Relaxed structures: Fm-3m Rh(100) on Fm-3m SrO(100)

2 cells of Rh(100) on 1 of SrO(100), with [010] along [011]; the film is strained by −4.0% and −4.0% in the plane and +3.5% along its normal. The learned potential PET-MAD placed the film on the substrate, for up to three pairs of terminations. DFT then relaxed up to 6 Å on each side of the interface, with the rest of the substrate held and the rest of the film rigid, and the same atoms of each slab alone.

The interface (O7Rh14Sr7), relaxed in r2SCAN+rVV10:
28
Lattice="3.6408 0 0 0 3.6408 0 0 0 43.2" pbc="T T F"
Sr 3.64 0 6.755
O 1.819 1.816 6.825
O 3.639 0.001 9.306
Sr 1.821 1.822 9.305
Sr 0 0 11.886
O 1.82 1.82 11.886
O 0 0 14.461
Sr 1.82 1.82 14.461
Sr 0 0 17.035
O 1.82 1.82 17.035
O 0.001 0 19.585
Sr 1.822 1.821 19.604
Sr 0.002 0 22.144
O 1.824 1.821 22.165
Rh 1.827 1.821 24.434
Rh 0.008 0.002 24.923
Rh 1.829 0.003 26.713
Rh 0.009 1.823 26.713
Rh 0.009 0.002 28.677
Rh 1.829 1.822 28.676
Rh 1.829 0.002 30.641
Rh 0.009 1.822 30.641
Rh 0.009 0.002 32.597
Rh 1.829 1.822 32.597
Rh 1.83 0 34.548
Rh 0.01 1.821 34.548
Rh 0.012 0.002 36.465
Rh 1.832 1.822 36.465

The strained slab of Fm-3m Rh(100) alone (Rh14), relaxed in r2SCAN+rVV10:
14
Lattice="3.6408 0 0 0 3.6408 0 0 0 25.6" pbc="T T F"
Rh 0.016 0.003 6.963
Rh 1.836 1.823 6.963
Rh 1.835 0.003 8.877
Rh 0.015 1.823 8.877
Rh 0.015 0.003 10.834
Rh 1.835 1.823 10.834
Rh 1.835 0.003 12.801
Rh 0.015 1.823 12.801
Rh 0.015 0.003 14.757
Rh 1.836 1.823 14.757
Rh 1.836 0.001 16.708
Rh 0.016 1.822 16.708
Rh 0.018 0.003 18.625
Rh 1.838 1.823 18.625
